Relaxed crystal structures

MgAu2O4 (I41/a), relaxed in r2SCAN:
{"group": "I4_1/a", "origin": 2, "cell": {"a": 5.697, "c": 10.212}, "sites": [["Mg", "4b", 0, 0.25, 0.625], ["Au", "8c", 0, 0, 0], ["O", "16f", 0.3107, 0.0648, 0.0851]]}

CaMgAu4O8 (I-4), relaxed in r2SCAN:
{"group": "I-4", "cell": {"a": 5.861, "c": 10.065}, "sites": [["Mg", "2a", 0, 0, 0], ["Ca", "2d", 0, 0.5, 0.75], ["Au", "8g", -0.0056, 0.7466, 0.3759], ["O", "8g", 0.3036, 0.8185, 0.4545], ["O", "8g", 0.6956, 0.653, 0.2981]]}

MgAu2O4 (C2/c), relaxed in r2SCAN:
{"group": "I2/a", "cell": {"a": 5.67, "b": 10.299, "c": 5.727, "beta": 92.57}, "sites": [["Mg", "4e", 0.25, 0.5931, 0], ["Au", "4a", 0, 0, 0], ["Au", "4d", 0.25, 0.25, 0.25], ["O", "8f", 0.0713, 0.0842, 0.3123], ["O", "8f", 0.9445, 0.3407, 0.3012]]}

MgHgAu4O8 (P2/c), relaxed in r2SCAN:
{"group": "P2/a", "cell": {"a": 5.838, "b": 10.283, "c": 5.873, "beta": 91.74}, "sites": [["Mg", "2e", 0.25, 0.5954, 0], ["Hg", "2f", 0.25, 0.8714, 0.5], ["Au", "2a", 0, 0, 0], ["Au", "2b", 0, 0.5, 0.5], ["Au", "4g", 0.2541, 0.2539, 0.2435], ["O", "4g", 0.0922, 0.0861, 0.2933], ["O", "4g", 0.5685, 0.5794, 0.8094], ["O", "4g", 0.9523, 0.3396, 0.3061], ["O", "4g", 0.4507, 0.8317, 0.8331]]}

Na4MgWO6 (C2), relaxed in r2SCAN:
{"group": "C2", "cell": {"a": 5.416, "b": 9.351, "c": 5.642, "beta": 109.15}, "sites": [["W", "2a", 0, 0, 0], ["Mg", "2a", 0, 0.3344, 0], ["Na", "2a", 0, 0.6671, 0], ["Na", "2b", 0, 0.5072, 0.5], ["Na", "2b", 0, 0.1723, 0.5], ["Na", "2b", 0, 0.8254, 0.5], ["O", "4c", 0.7756, 0.9875, 0.2044], ["O", "4c", 0.1982, 0.1555, 0.2076], ["O", "4c", 0.2366, 0.8598, 0.208]]}

Na3AgMgTeO6 (C2), relaxed in r2SCAN:
{"group": "C2", "cell": {"a": 5.531, "b": 9.359, "c": 5.817, "beta": 109.18}, "sites": [["Te", "2a", 0, 0, 0], ["Mg", "2a", 0, 0.3369, 0], ["Na", "2a", 0, 0.6652, 0], ["Ag", "2b", 0, 0.5117, 0.5], ["Na", "2b", 0, 0.1694, 0.5], ["Na", "2b", 0, 0.8288, 0.5], ["O", "4c", 0.7779, 0.9878, 0.1967], ["O", "4c", 0.1938, 0.1568, 0.202], ["O", "4c", 0.2329, 0.8571, 0.2041]]}

Na3MgHgSbO6 (C2), relaxed in r2SCAN:
{"group": "C2", "cell": {"a": 5.588, "b": 9.604, "c": 5.743, "beta": 109.81}, "sites": [["Sb", "2a", 0, 0, 0], ["Mg", "2a", 0, 0.3337, 0], ["Hg", "2a", 0, 0.6664, 0], ["Na", "2b", 0, 0.5059, 0.5], ["Na", "2b", 0, 0.1705, 0.5], ["Na", "2b", 0, 0.8265, 0.5], ["O", "4c", 0.7723, 0.9852, 0.2067], ["O", "4c", 0.1983, 0.1576, 0.2138], ["O", "4c", 0.2428, 0.8572, 0.2128]]}

Na6CaBi2Mg2HgO12 (P2), relaxed in r2SCAN:
{"group": "P2", "cell": {"a": 5.642, "b": 9.756, "c": 5.782, "beta": 109.3}, "sites": [["Bi", "1a", 0, 0, 0], ["Bi", "1c", 0.5, 0.498, 0], ["Mg", "1a", 0, 0.3331, 0], ["Mg", "1c", 0.5, 0.8324, 0], ["Hg", "1a", 0, 0.6658, 0], ["Ca", "1c", 0.5, 0.1654, 0], ["Na", "1b", 0, 0.5011, 0.5], ["Na", "1b", 0, 0.1721, 0.5], ["Na", "1b", 0, 0.8281, 0.5], ["Na", "1d", 0.5, 0.0011, 0.5], ["Na", "1d", 0.5, 0.6712, 0.5], ["Na", "1d", 0.5, 0.328, 0.5], ["O", "2e", 0.756, 0.9882, 0.2123], ["O", "2e", 0.2148, 0.1639, 0.2155], ["O", "2e", 0.2519, 0.85, 0.2164], ["O", "2e", 0.2587, 0.4836, 0.2145], ["O", "2e", 0.7059, 0.663, 0.2192], ["O", "2e", 0.7475, 0.3456, 0.2142]]}

Na6Bi2Mg2HgCdO12 (P2), relaxed in r2SCAN:
{"group": "P2", "cell": {"a": 5.629, "b": 9.73, "c": 5.766, "beta": 109.32}, "sites": [["Bi", "1a", 0, 0, 0], ["Bi", "1c", 0.5, 0.4967, 0], ["Mg", "1a", 0, 0.3313, 0], ["Mg", "1c", 0.5, 0.8333, 0], ["Hg", "1a", 0, 0.6651, 0], ["Cd", "1c", 0.5, 0.1649, 0], ["Na", "1b", 0, 0.5005, 0.5], ["Na", "1b", 0, 0.1712, 0.5], ["Na", "1b", 0, 0.8269, 0.5], ["Na", "1d", 0.5, 0.0037, 0.5], ["Na", "1d", 0.5, 0.6706, 0.5], ["Na", "1d", 0.5, 0.3241, 0.5], ["O", "2e", 0.756, 0.9883, 0.2132], ["O", "2e", 0.2149, 0.1637, 0.2156], ["O", "2e", 0.2521, 0.85, 0.2173], ["O", "2e", 0.2588, 0.4826, 0.2154], ["O", "2e", 0.7064, 0.6624, 0.2196], ["O", "2e", 0.7481, 0.3443, 0.2149]]}

Na6SrBi2Mg2HgO12 (P2), relaxed in r2SCAN:
{"group": "P2", "cell": {"a": 5.705, "b": 9.87, "c": 5.819, "beta": 109.55}, "sites": [["Bi", "1a", 0, 0, 0], ["Bi", "1c", 0.5, 0.5055, 0], ["Mg", "1a", 0, 0.3408, 0], ["Mg", "1c", 0.5, 0.8333, 0], ["Hg", "1a", 0, 0.6695, 0], ["Sr", "1c", 0.5, 0.1695, 0], ["Na", "1b", 0, 0.5091, 0.5], ["Na", "1b", 0, 0.1754, 0.5], ["Na", "1b", 0, 0.8291, 0.5], ["Na", "1d", 0.5, -0.0002, 0.5], ["Na", "1d", 0.5, 0.6752, 0.5], ["Na", "1d", 0.5, 0.3377, 0.5], ["O", "2e", 0.7627, 0.9832, 0.2138], ["O", "2e", 0.2024, 0.1657, 0.2205], ["O", "2e", 0.253, 0.852, 0.2156], ["O", "2e", 0.2606, 0.4892, 0.213], ["O", "2e", 0.7051, 0.6678, 0.218], ["O", "2e", 0.7536, 0.3585, 0.2172]]}

Na7BiMg2HgTeO12 (P2), relaxed in r2SCAN:
{"group": "P2", "cell": {"a": 5.551, "b": 9.622, "c": 5.725, "beta": 109.17}, "sites": [["Te", "1a", 0, 0.0031, 0], ["Bi", "1c", 0.5, 0.4914, 0], ["Mg", "1a", 0, 0.3278, 0], ["Mg", "1c", 0.5, 0.8368, 0], ["Hg", "1a", 0, 0.6634, 0], ["Na", "1c", 0.5, 0.1641, 0], ["Na", "1b", 0, 0.5009, 0.5], ["Na", "1b", 0, 0.1723, 0.5], ["Na", "1b", 0, 0.8283, 0.5], ["Na", "1d", 0.5, 0.0069, 0.5], ["Na", "1d", 0.5, 0.6636, 0.5], ["Na", "1d", 0.5, 0.3199, 0.5], ["O", "2e", 0.7779, 0.9879, 0.2002], ["O", "2e", 0.2003, 0.1503, 0.2069], ["O", "2e", 0.2357, 0.8625, 0.2091], ["O", "2e", 0.2589, 0.4811, 0.2214], ["O", "2e", 0.7053, 0.6661, 0.2174], ["O", "2e", 0.7534, 0.3448, 0.2178]]}

Na7BiMg2HgTeO12 (C2), relaxed in r2SCAN:
{"group": "C2", "cell": {"a": 6.543, "b": 19.208, "c": 5.588, "beta": 125.31}, "sites": [["Te", "2a", 0, 0.0008, 0], ["Mg", "2a", 0, 0.1642, 0], ["Na", "2a", 0, 0.3354, 0], ["Na", "2a", 0, 0.5039, 0], ["Na", "2a", 0, 0.6579, 0], ["Hg", "2a", 0, 0.8283, 0], ["Bi", "2b", 0, 0.744, 0.5], ["Na", "2b", 0, 0.5783, 0.5], ["Mg", "2b", 0, 0.9193, 0.5], ["Na", "2b", 0, 0.088, 0.5], ["Na", "2b", 0, 0.25, 0.5], ["Na", "2b", 0, 0.4127, 0.5], ["O", "4c", 0.2031, 0.9936, 0.4259], ["O", "4c", 0.2031, 0.0749, 0.0006], ["O", "4c", 0.2122, 0.931, 0.9773], ["O", "4c", 0.2548, 0.2406, 0.0368], ["O", "4c", 0.2497, 0.1713, 0.4714], ["O", "4c", 0.2899, 0.3324, 0.5027]]}

Na7BiMg2HgTeO12 (C2), relaxed in r2SCAN:
{"group": "C2", "cell": {"a": 5.567, "b": 9.599, "c": 11.473, "beta": 109.49}, "sites": [["Te", "2a", 0, 0, 0], ["Mg", "2a", 0, 0.3349, 0], ["Na", "2a", 0, 0.6667, 0], ["Bi", "2b", 0, -0.0014, 0.5], ["Mg", "2b", 0, 0.3323, 0.5], ["Hg", "2b", 0, 0.6657, 0.5], ["Na", "4c", -0.0058, 0.5059, 0.2475], ["Na", "4c", -0.0053, 0.1706, 0.245], ["Na", "4c", -0.0009, 0.8253, 0.2451], ["O", "4c", 0.7775, 0.9884, 0.1006], ["O", "4c", 0.1972, 0.1533, 0.1021], ["O", "4c", 0.2333, 0.8599, 0.102], ["O", "4c", 0.7603, 0.9826, 0.6087], ["O", "4c", 0.2075, 0.1645, 0.612], ["O", "4c", 0.2565, 0.8494, 0.6122]]}
